Relaxed structures from a DFT study of a regular Ga-O bond near the interface of amorphous HfO2 on amorphous InGa3Zn2O8

They can include metastable forms and reference structures, such as a clean host or a free molecule. Learned potentials proposed many of the starting structures, and made any amorphous part.

A reaction's end (FGa30HHf40In10O160Zn20), relaxed in r2SCAN:
262
Lattice="11 0 0 0 11 0 0 0 25.96" pbc="T T T"
Ga 0.884 4.837 0.183
O 0.629 1.306 0.353
Ga 1.823 9.333 0.539
O 4.294 10.976 0.649
O 4.523 5.731 0.724
O 0.581 8.002 0.79
O 10.278 5.816 0.938
O 3.466 8.448 0.9
Zn 4.77 1.877 0.979
In 9.727 2.433 1.07
O 7.69 9.955 1.325
Zn 7.278 0.845 1.716
O 1.837 5.492 1.676
O 7.181 5.855 1.695
Zn 7.085 7.957 1.775
In 9.781 9.815 1.816
O 1.03 10.341 1.915
Ga 1.39 1.278 2.109
O 6.223 2.605 2.126
Zn 5.717 4.56 2.076
Ga 4.505 9.766 2.085
O 3.149 2.008 2.162
Ga 0.505 6.755 2.264
O 9.046 7.774 2.312
O 0.579 3.018 2.355
In 3.465 6.761 2.441
O 9.339 0.859 2.455
O 8.887 3.709 2.539
Ga 8.893 5.594 2.515
Zn 2.626 3.824 2.67
O 5.233 8.069 2.844
O 5.755 0.053 2.988
O 1.699 7.844 3.151
O 4.234 4.894 3.353
O 10.581 5.777 3.549
O 3.333 10.147 3.461
Zn 7.56 2.833 3.621
Zn 4.025 0.996 3.698
Ga 1.491 9.655 3.715
Ga 0.15 4.045 3.865
O 1.166 0.745 4.043
O 10.291 9.637 3.965
O 8.154 6.05 4.26
In 10.075 0.777 4.494
O 1.887 4.243 4.529
In 9.042 7.951 4.467
Ga 6.721 10.654 4.481
Ga 5.435 7.882 4.697
O 7.088 8.889 4.685
O 7.997 0.993 4.899
O 3.46 6.897 4.855
O 10.214 2.938 5
O 6.567 3.549 5.061
Ga 3.439 5.047 5.121
O 3.67 1.94 5.273
Ga 7.188 5.177 5.512
O 1.601 9.331 5.575
O 5.89 6.443 5.707
O 5.869 0.242 6.004
In 1.882 1.224 6.016
Ga 2.738 8.031 6.096
Zn 5.046 2.895 6.157
O 4.55 8.703 6.309
O 9.69 7.914 6.438
O 10.81 0.312 6.543
Ga 7.472 1.15 6.743
Zn 0.012 9.291 6.694
Ga 10.403 3.379 6.772
O 4.049 4.535 6.786
Ga 4.718 10.381 7.12
O 7.955 5.142 7.206
O 10.55 5.152 7.154
O 1.025 2.659 7.285
O 3.007 0.005 7.402
Zn 5.626 7.246 7.391
O 9.059 2.285 7.543
Ga 9.123 6.558 7.545
O 6.31 2.336 7.567
O 1.953 7.469 7.665
O 8.293 10.75 7.712
Ga 9.919 0.574 8.214
Zn 0.883 5.876 8.219
O 7.377 7.582 8.257
O 5.753 10.251 8.624
In 7.7 3.634 8.688
Ga 4.155 4.714 8.695
O 0.317 9.833 8.68
O 4.45 6.715 8.831
Ga 7.445 9.392 8.765
Ga 2.134 10.367 8.909
Zn 1.687 2.716 9.004
O 3.709 2.931 9.086
O 10.106 6.848 9.146
Zn 5.43 1.704 9.169
O 5.958 4.692 9.408
Ga 2.756 7.432 9.407
O 2.306 5.5 9.545
O 3.389 9.2 9.587
O 1.886 0.838 9.931
O 9.888 1.054 10.035
O 8.868 9.487 10.035
In 6.199 6.65 10.134
Ga 10.622 8.677 10.068
O 7.088 2.226 10.178
O 9.096 4.064 10.282
O 6.453 8.749 10.505
O 4.755 0.726 10.615
O 1.281 7.851 10.583
Ga 4.884 9.908 10.56
Ga 9.58 5.828 10.659
O 1.188 3.195 10.789
Ga 8.276 1.1 10.973
In 3.299 2.087 11.121
Zn 0.478 0.531 11.163
Ga 1.863 4.917 11.39
O 7.795 5.908 11.437
F 9.62 7.638 11.447
O 3.542 4.11 11.642
Ga 7.946 9.093 11.642
Zn 7.416 3.729 11.718
O 10.998 5.359 11.729
O 0.12 9.702 11.843
O 5.067 6.661 11.887
In 10.394 3.163 12.077
H 7.75 6.555 12.2
O 7.599 10.837 12.171
O 4.614 9.491 12.334
O 8.452 2.175 12.509
Ga 1.153 8.126 12.483
Ga 4.792 5.02 12.552
O 2.094 6.394 12.795
O 2.977 1.102 12.899
O 0.15 1.339 12.927
O 6.103 3.879 13.1
O 7.649 8.014 13.082
Zn 5.678 8.102 13.118
O 1.28 3.794 13.399
Zn 10.418 10.495 13.449
Zn 3.48 10.317 13.547
O 10.775 7.553 13.666
O 9.627 4.309 13.753
Hf 0.235 5.577 13.892
O 2.229 8.715 13.983
Hf 7.435 0.936 14.075
Hf 1.824 2.085 14.157
O 4.241 5.284 14.333
Zn 9.057 7.765 14.473
Hf 3.178 6.963 14.647
O 8.872 10.725 14.65
O 5.753 1.901 14.915
O 4.975 7.92 14.909
O 0.313 10.515 15.142
Hf 5.351 3.85 15.189
O 6.195 10.502 15.219
O 8.576 2.17 15.312
O 1.668 5.739 15.342
O 3.088 10.859 15.398
O 3.222 2.872 15.49
O 7.07 4.961 15.633
Hf 8.931 4.196 15.713
O 10.05 5.934 15.655
O 0.714 1.913 15.838
Hf 9.989 0.832 16.082
O 8.065 7.993 16.055
Hf 1.6 9.439 16.139
Hf 4.756 0.624 16.267
Hf 6.202 8.766 16.369
O 2.755 7.699 16.561
O 0.015 8.093 16.794
O 0.003 4.025 16.976
Hf 0.649 6.161 17.047
Hf 1.916 2.983 17.19
O 5.32 3.973 17.194
O 4.775 9.796 17.487
O 9.956 10.392 17.529
O 5.51 7.195 17.583
O 6.083 1.172 17.704
O 8.445 4.272 17.687
Hf 6.798 5.546 17.844
Hf 9.126 8.476 17.776
O 3.548 1.769 17.859
O 9.602 1.835 17.865
O 2.121 10.104 17.892
O 2.189 4.84 18.001
O 7.373 9.569 18.019
Hf 3.69 8.078 18.402
O 1.1 1.781 18.65
O 8.23 6.806 18.651
Hf 10.094 3.638 18.836
Hf 5.303 2.776 18.865
O 10.769 5.747 18.878
O 1.707 7.534 19.014
Hf 10.178 0.451 19.243
Hf 2.719 0.473 19.332
Hf 6.572 10.989 19.332
O 6.141 4.695 19.513
O 3.876 6.417 19.64
O 10.135 8.398 19.569
O 6.996 2.075 19.852
Hf 1.817 5.63 19.905
O 4.697 0.923 20.007
O 3.458 9.421 20.015
O 8.882 4.501 20.22
O 0.838 10.736 20.186
O 8.477 10.807 20.154
O 0.763 3.919 20.307
O 4.177 3.422 20.441
Hf 9.471 6.46 20.424
O 9.901 2.09 20.459
Hf 0.936 8.738 20.527
O 6.23 9.772 20.989
O 2.397 1.577 21.144
Hf 4.76 5.308 21.185
Hf 7.66 3.285 21.303
O 0.417 6.757 21.271
O 8.093 7.667 21.32
Hf 0.602 2.323 21.512
O 2.689 5.589 21.736
Hf 4.427 9.038 21.848
Hf 8.186 9.606 21.839
Hf 4.229 2.001 22.024
O 6.648 4.891 22.026
O 5.334 7.175 21.999
O 10.327 9.45 21.958
O 2.33 8.423 22.09
O 9.147 5.664 22.436
O 6.243 2.138 22.508
O 4.244 10.948 22.516
O 4.251 3.966 22.907
Hf 7.272 6.659 22.941
O 8.716 2.809 22.961
O 0.491 3.481 23.125
Hf 1.664 6.756 23.066
O 0.462 0.933 23.216
O 7.271 8.686 23.509
O 8.727 10.75 23.509
Hf 10.724 10.153 23.768
Hf 9.664 4.384 23.891
O 3.189 1.699 24.024
O 0.366 8.191 23.963
O 4.302 8.904 24.002
Hf 7.114 2.187 24.403
O 3.129 6.351 24.394
O 0.342 5.779 24.503
O 5.82 5.954 24.466
Hf 3.939 10.84 24.547
O 6.083 0.29 24.669
Hf 1.281 2.176 24.654
O 8.527 6.498 24.707
Hf 4.158 4.474 24.793
O 1.925 10.268 24.934
O 8.058 3.888 25.105
Hf 7.524 9.963 25.156
O 5.435 2.99 25.398
Hf 10.218 7.342 25.387
Hf 4.662 7.446 25.352
O 10.696 3.483 25.521
O 2.35 3.811 25.477
O 9.636 9.396 25.527
Zn 7.219 5.458 25.803
O 8.212 1.236 25.875
O 6.315 8.378 25.952

A reaction's end (FGa30HHf40In10O160Zn20), relaxed in HSE06:
262
Lattice="11 0 0 0 11 0 0 0 25.96" pbc="T T T"
O 6.233 8.44 0.015
Ga 0.862 4.856 0.158
O 0.643 1.359 0.41
Ga 1.787 9.387 0.566
O 4.285 0.012 0.66
O 4.498 5.762 0.743
O 10.27 5.862 0.918
O 0.436 8.148 0.858
O 3.417 8.479 0.908
Zn 4.776 1.906 1.003
In 9.763 2.473 1.112
O 7.733 9.985 1.265
O 1.814 5.542 1.639
Zn 7.31 0.868 1.671
O 7.173 5.87 1.699
Zn 7.068 7.992 1.764
In 9.791 9.816 1.815
O 1.052 10.4 1.963
O 6.225 2.649 2.141
Zn 5.693 4.601 2.084
Ga 4.49 9.797 2.086
Ga 1.409 1.316 2.153
O 3.156 2.053 2.189
Ga 0.498 6.798 2.245
O 0.593 3.059 2.387
O 8.992 7.798 2.353
O 9.349 0.877 2.462
Ga 8.877 5.657 2.541
In 3.452 6.789 2.454
O 8.915 3.765 2.559
Zn 2.609 3.87 2.698
O 5.775 0.075 2.946
O 5.206 8.105 2.853
O 1.71 7.876 3.124
O 4.207 4.941 3.373
O 10.582 5.83 3.532
O 3.346 10.191 3.482
Zn 7.553 2.9 3.618
Zn 4.05 1.034 3.712
Ga 1.511 9.678 3.729
Ga 0.133 4.101 3.87
O 10.271 9.67 3.966
O 1.158 0.788 4.082
O 8.177 6.089 4.303
Ga 6.735 10.688 4.44
In 10.069 0.812 4.495
In 9.027 7.998 4.498
O 1.865 4.311 4.556
Ga 5.419 7.925 4.706
O 7.072 8.927 4.678
O 7.999 1.017 4.909
O 3.443 6.936 4.875
O 10.239 2.99 5.026
O 6.594 3.617 5.082
Ga 3.422 5.097 5.154
O 3.66 2.025 5.255
Ga 7.192 5.246 5.551
O 1.58 9.322 5.576
O 5.865 6.483 5.708
O 5.822 0.3 5.915
In 1.876 1.337 6.002
Zn 5.04 2.973 6.145
Ga 2.733 8.056 6.122
O 4.54 8.743 6.319
O 9.712 7.948 6.452
O 10.782 0.37 6.556
Ga 7.387 1.175 6.721
Zn 10.993 9.365 6.694
Ga 10.414 3.466 6.787
O 4.033 4.579 6.83
Ga 4.699 10.443 7.063
O 1.013 2.697 7.314
O 10.498 5.205 7.277
O 7.904 5.26 7.274
O 2.987 0.07 7.353
Zn 5.628 7.283 7.408
O 6.273 2.384 7.549
O 9.043 2.405 7.541
Ga 9.079 6.685 7.63
O 2.019 7.455 7.698
O 8.259 10.84 7.723
Ga 9.85 0.735 8.152
O 7.376 7.739 8.169
Zn 0.883 5.941 8.271
O 5.74 10.493 8.552
In 7.64 3.677 8.657
O 0.4 9.811 8.665
Ga 4.174 4.716 8.761
Ga 7.397 9.498 8.795
O 4.509 6.716 8.885
Ga 2.171 10.392 8.864
Zn 1.766 2.685 9.009
Zn 5.431 1.587 9.174
O 3.742 2.924 9.162
O 10.178 6.938 9.225
Ga 2.812 7.441 9.435
O 5.965 4.698 9.543
O 3.418 9.229 9.541
O 2.342 5.502 9.585
O 1.921 0.814 9.963
O 9.894 1.075 9.979
Ga 10.674 8.703 9.997
O 7.145 2.12 10.051
O 8.905 9.47 10.063
In 6.27 6.693 10.19
O 8.794 4.258 10.418
O 6.345 8.9 10.416
O 1.321 7.831 10.618
O 1.098 3.207 10.736
Ga 9.491 5.935 10.737
Ga 4.797 9.937 10.658
O 4.78 0.749 10.767
Ga 8.294 1.022 10.96
O 8.13 7.063 11.004
Zn 0.431 0.397 11.069
In 3.269 2.031 11.23
Ga 1.808 4.868 11.371
Zn 7.25 3.528 11.552
Ga 7.877 8.944 11.589
O 3.461 4.044 11.731
O 10.908 5.327 11.738
O 0.021 9.556 11.835
O 5.101 6.624 11.905
In 10.32 3.127 11.976
O 7.585 10.815 12.136
O 4.42 9.353 12.341
O 8.436 2.175 12.434
Ga 1.101 8.004 12.508
Ga 4.718 5.008 12.566
O 10.975 1.226 12.757
O 2.084 6.287 12.841
O 2.778 0.963 12.936
O 6.116 3.917 12.968
Zn 5.655 8.087 13.138
F 8.149 5.786 13.243
O 7.514 8.495 13.298
O 1.166 3.66 13.366
Zn 10.381 10.396 13.448
O 10.611 7.374 13.499
H 8.873 4.778 13.586
Zn 3.401 10.222 13.609
O 9.648 4.118 13.851
Hf 0.284 5.493 13.937
Hf 7.364 0.737 14.078
Hf 1.46 1.86 14.123
O 2.09 8.588 14.066
Zn 8.724 7.374 14.3
O 4.371 5.223 14.426
Hf 3.216 6.902 14.712
O 8.925 10.642 14.672
O 5.675 1.963 14.755
O 4.952 7.912 14.947
Hf 5.823 3.96 15.064
O 0.583 10.867 15.071
O 6.139 10.568 15.272
O 8.386 2.041 15.355
O 1.732 5.625 15.389
O 2.892 2.295 15.544
O 3.317 10.492 15.526
O 0.127 2.324 15.658
O 7.432 4.882 15.71
O 10.197 5.72 15.709
Hf 9.292 3.859 15.998
Hf 9.9 0.776 16.082
Hf 4.597 0.905 16.137
O 8.009 7.822 16.075
Hf 1.575 9.418 16.161
Hf 6.215 8.781 16.401
O 2.752 7.649 16.595
O 0.049 8.014 16.707
O 5.414 3.905 17.054
Hf 0.747 6.125 17.117
Hf 1.846 2.929 17.197
O 0.055 4.024 17.241
O 5.549 7.116 17.54
O 10.18 10.303 17.451
O 5.97 1.153 17.606
Hf 9.175 8.399 17.689
O 8.521 4.196 17.823
Hf 6.9 5.523 17.801
O 3.528 1.829 17.91
O 9.544 1.785 17.863
O 4.99 9.649 17.896
O 7.546 9.626 17.852
O 2.204 10.006 17.898
O 2.265 4.764 18.038
Hf 3.736 8.024 18.426
O 1.073 1.627 18.503
O 8.295 6.777 18.659
Hf 5.304 2.774 18.811
Hf 10.112 3.582 19.022
O 10.813 5.71 18.975
O 1.712 7.447 18.994
Hf 10.138 0.344 19.206
Hf 6.453 10.88 19.182
Hf 2.729 0.415 19.32
O 6.189 4.654 19.463
O 10.172 8.388 19.52
O 3.891 6.387 19.661
O 6.95 2.033 19.797
Hf 1.827 5.563 19.936
O 4.671 0.884 19.976
O 3.32 9.366 20.082
O 8.408 10.75 20.064
O 0.823 10.72 20.179
O 0.82 3.804 20.332
O 9.963 1.98 20.444
O 8.943 4.487 20.389
O 4.234 3.41 20.451
Hf 9.489 6.493 20.465
Hf 0.997 8.713 20.498
O 6.166 9.723 20.893
O 2.413 1.529 21.112
Hf 4.753 5.306 21.205
Hf 7.533 3.28 21.261
O 0.434 6.76 21.288
O 8.066 7.671 21.314
Hf 0.617 2.188 21.545
O 2.688 5.587 21.759
Hf 8.118 9.619 21.773
Hf 4.41 9.038 21.871
O 10.281 9.43 21.92
Hf 4.23 1.987 22.013
O 6.637 4.927 22.017
O 5.292 7.172 22.012
O 2.306 8.427 22.132
O 6.227 2.151 22.512
O 4.286 10.953 22.536
O 9.145 5.78 22.566
O 8.692 2.797 22.871
O 4.245 3.957 22.913
Hf 7.232 6.707 22.973
O 0.519 3.418 23.111
Hf 1.647 6.771 23.081
O 0.452 0.905 23.247
O 7.106 8.755 23.419
O 8.679 10.732 23.458
Hf 10.667 10.126 23.723
Hf 9.71 4.303 23.784
O 3.183 1.698 24.009
O 0.378 8.209 23.986
O 4.247 8.916 24.019
Hf 7.111 2.245 24.41
O 3.096 6.35 24.42
O 0.299 5.784 24.485
O 5.78 5.983 24.48
Hf 3.946 10.853 24.568
O 6.112 0.333 24.714
Hf 1.294 2.156 24.689
Hf 4.146 4.493 24.787
O 8.377 6.833 24.797
O 8.042 4.023 24.944
O 1.937 10.331 24.978
Hf 7.501 9.924 25.102
O 5.436 3.029 25.411
Hf 10.186 7.359 25.378
Hf 4.611 7.462 25.375
O 10.675 3.495 25.504
O 2.333 3.816 25.468
O 9.613 9.44 25.467
Zn 7.248 5.537 25.793
O 8.238 1.409 25.893

A reaction's end (FGa30HHf40In10O160Zn20), relaxed in HSE06:
262
Lattice="11 0 0 0 11 0 0 0 25.96" pbc="T T T"
O 6.253 8.421 0.009
Ga 0.855 4.856 0.17
O 0.63 1.351 0.395
Ga 1.799 9.374 0.567
O 4.303 -0.001 0.668
O 4.498 5.756 0.74
O 0.47 8.117 0.848
O 10.268 5.854 0.926
O 3.431 8.47 0.918
Zn 4.769 1.901 1.001
In 9.745 2.461 1.101
O 7.71 9.982 1.282
O 1.817 5.536 1.649
Zn 7.294 0.862 1.696
O 7.171 5.866 1.702
Zn 7.065 7.984 1.769
In 9.784 9.825 1.801
O 1.045 10.393 1.947
Ga 1.399 1.31 2.143
O 6.214 2.636 2.149
Zn 5.694 4.593 2.081
Ga 4.503 9.789 2.101
O 3.148 2.046 2.186
Ga 0.496 6.786 2.254
O 9 7.796 2.334
O 0.584 3.048 2.378
O 9.34 0.872 2.456
O 8.891 3.747 2.548
Ga 8.874 5.633 2.539
In 3.454 6.791 2.458
Zn 2.608 3.868 2.685
O 5.221 8.093 2.868
O 5.77 0.068 2.993
O 1.699 7.865 3.145
O 4.212 4.936 3.371
O 10.571 5.805 3.529
O 3.333 10.18 3.469
Zn 7.55 2.876 3.626
Zn 4.029 1.022 3.707
Ga 1.496 9.674 3.721
Ga 0.139 4.082 3.87
O 10.287 9.67 3.942
O 1.157 0.774 4.079
O 8.165 6.081 4.306
In 10.072 0.79 4.487
O 1.871 4.308 4.538
In 9.034 7.999 4.463
Ga 6.727 10.684 4.492
Ga 5.449 7.89 4.724
O 7.087 8.919 4.691
O 8.002 1.024 4.911
O 3.467 6.943 4.869
O 10.222 2.95 4.995
O 6.6 3.578 5.109
Ga 3.42 5.1 5.143
O 3.66 1.949 5.293
Ga 7.197 5.215 5.559
O 1.627 9.37 5.583
O 5.863 6.439 5.74
O 5.861 0.298 5.996
In 1.89 1.214 6.032
Ga 2.779 8.087 6.11
Zn 5.025 2.938 6.158
O 9.862 7.885 6.337
O 4.587 8.734 6.331
O 10.782 0.335 6.575
Ga 7.428 1.249 6.728
Zn 0.048 9.336 6.732
Ga 10.428 3.392 6.754
O 3.994 4.542 6.813
O 10.618 5.154 7.109
Ga 4.74 10.414 7.12
O 1.011 2.624 7.302
O 7.977 5.218 7.266
O 3.018 0 7.416
Zn 5.727 7.277 7.447
Ga 9.269 6.57 7.45
O 6.288 2.416 7.59
O 9.047 2.413 7.577
O 2.049 7.461 7.673
O 8.263 10.88 7.71
O 7.52 7.826 7.943
Ga 9.857 0.723 8.176
Zn 0.971 5.887 8.172
O 5.765 10.401 8.638
In 7.628 3.727 8.744
Ga 4.088 4.632 8.727
Ga 7.451 9.49 8.715
O 0.414 9.749 8.699
O 4.49 6.714 8.839
Ga 2.179 10.331 8.925
Zn 1.693 2.63 9.022
O 3.678 2.838 9.119
O 10.297 6.846 9.065
Zn 5.427 1.644 9.188
H 7.9 7.085 9.278
Ga 2.794 7.426 9.422
O 5.819 4.592 9.57
O 2.369 5.449 9.553
O 3.442 9.194 9.627
O 1.905 0.782 9.966
O 9.873 1.022 10.013
O 8.882 9.405 10
O 7.151 2.121 10.114
O 7.902 6.464 10.06
Ga 10.686 8.635 10.059
In 5.9 6.568 10.377
O 6.394 8.71 10.422
O 8.904 4.121 10.546
Ga 9.624 5.86 10.565
O 1.351 7.793 10.625
Ga 4.91 9.914 10.624
O 4.813 0.736 10.743
O 1.097 3.152 10.766
Ga 8.29 0.984 11.001
Zn 0.439 0.456 11.122
In 3.26 1.976 11.189
Ga 1.815 4.812 11.391
F 9.69 7.569 11.452
Zn 7.242 3.475 11.632
Ga 7.93 8.933 11.558
O 3.495 3.994 11.689
O 10.979 5.328 11.722
O 0.157 9.632 11.862
In 10.28 3.174 12.078
O 4.862 6.654 12.093
O 7.677 10.691 12.175
O 4.695 9.48 12.392
O 8.331 2.081 12.541
Ga 1.159 8.032 12.512
Ga 4.613 4.966 12.668
O 10.968 1.304 12.818
O 2.801 0.933 12.918
O 2.109 6.281 12.855
O 6.22 4.171 13.01
O 7.639 7.92 13.025
Zn 5.739 8.109 13.224
O 1.274 3.694 13.377
Zn 10.453 10.41 13.474
Zn 3.494 10.225 13.593
O 10.773 7.477 13.691
O 9.698 4.223 13.847
Hf 0.288 5.516 13.924
O 2.225 8.621 14.018
Hf 7.43 0.807 14.107
Hf 1.549 1.905 14.115
Zn 8.961 7.564 14.425
O 4.289 5.157 14.504
O 5.744 2.016 14.734
Hf 3.226 6.91 14.718
O 8.957 10.661 14.687
O 4.996 7.891 14.982
Hf 5.809 3.999 15.107
O 0.591 10.812 15.07
O 6.168 10.586 15.275
O 8.469 2.103 15.358
O 1.713 5.664 15.402
O 3.01 2.366 15.519
O 3.361 10.534 15.521
O 0.353 2.222 15.748
O 7.384 5.037 15.665
O 10.139 5.888 15.699
Hf 9.207 4.052 15.862
O 8.03 7.983 16.04
Hf 9.955 0.824 16.105
Hf 4.612 0.959 16.125
Hf 1.629 9.437 16.147
Hf 6.199 8.836 16.451
O 2.778 7.676 16.597
O 0.065 8.09 16.737
O 5.448 3.921 17.081
O 0.002 4.079 17.129
Hf 0.72 6.173 17.108
Hf 1.84 2.959 17.165
O 10.116 10.353 17.485
O 5.962 1.165 17.62
O 5.551 7.142 17.57
Hf 9.18 8.454 17.713
O 8.478 4.219 17.765
O 9.554 1.8 17.885
O 3.522 1.851 17.897
Hf 6.88 5.549 17.854
O 7.514 9.629 17.924
O 4.968 9.668 17.937
O 2.177 10.081 17.883
O 2.219 4.789 18.032
Hf 3.73 8.03 18.45
O 1.076 1.728 18.552
O 8.289 6.81 18.644
Hf 5.288 2.785 18.833
Hf 10.088 3.61 18.945
O 10.793 5.734 18.948
O 1.703 7.474 18.992
Hf 10.098 0.377 19.244
Hf 6.428 10.897 19.218
Hf 2.696 0.467 19.319
O 6.154 4.676 19.493
O 10.164 8.414 19.535
O 3.877 6.394 19.67
O 6.93 2.048 19.811
Hf 1.806 5.582 19.932
O 4.644 0.908 19.989
O 3.284 9.381 20.088
O 8.381 10.778 20.106
O 0.804 10.749 20.172
O 0.77 3.857 20.339
O 8.905 4.507 20.322
O 9.917 2.031 20.449
O 4.202 3.422 20.456
Hf 9.485 6.498 20.456
Hf 0.995 8.74 20.504
O 6.15 9.735 20.927
O 2.385 1.564 21.132
Hf 4.741 5.308 21.219
Hf 7.559 3.285 21.267
O 0.426 6.779 21.278
O 8.062 7.677 21.312
Hf 0.586 2.242 21.537
O 2.671 5.594 21.76
Hf 8.113 9.622 21.796
Hf 4.386 9.045 21.877
O 10.275 9.456 21.928
Hf 4.212 1.997 22.02
O 6.633 4.92 22.025
O 5.287 7.179 22.016
O 2.293 8.436 22.146
O 6.218 2.157 22.51
O 9.142 5.755 22.522
O 4.251 10.96 22.538
O 8.689 2.81 22.891
O 4.233 3.966 22.919
Hf 7.234 6.699 22.962
O 0.494 3.443 23.123
Hf 1.636 6.772 23.082
O 0.441 0.921 23.244
O 7.142 8.74 23.45
O 8.676 10.743 23.479
Hf 10.664 10.141 23.733
Hf 9.687 4.333 23.815
O 3.174 1.706 24.026
O 0.354 8.211 23.981
O 4.258 8.923 24.022
Hf 7.099 2.237 24.407
O 3.094 6.359 24.419
O 0.298 5.79 24.494
O 5.779 5.98 24.478
Hf 3.937 10.859 24.572
O 6.092 0.331 24.699
Hf 1.279 2.169 24.681
Hf 4.137 4.495 24.796
O 8.414 6.743 24.767
O 8.032 3.995 24.98
O 1.938 10.316 24.977
Hf 7.495 9.945 25.121
O 5.425 3.026 25.414
Hf 10.187 7.361 25.388
Hf 4.618 7.463 25.37
O 10.668 3.499 25.515
O 2.324 3.823 25.474
O 9.606 9.434 25.489
Zn 7.231 5.524 25.796
O 8.216 1.368 25.89
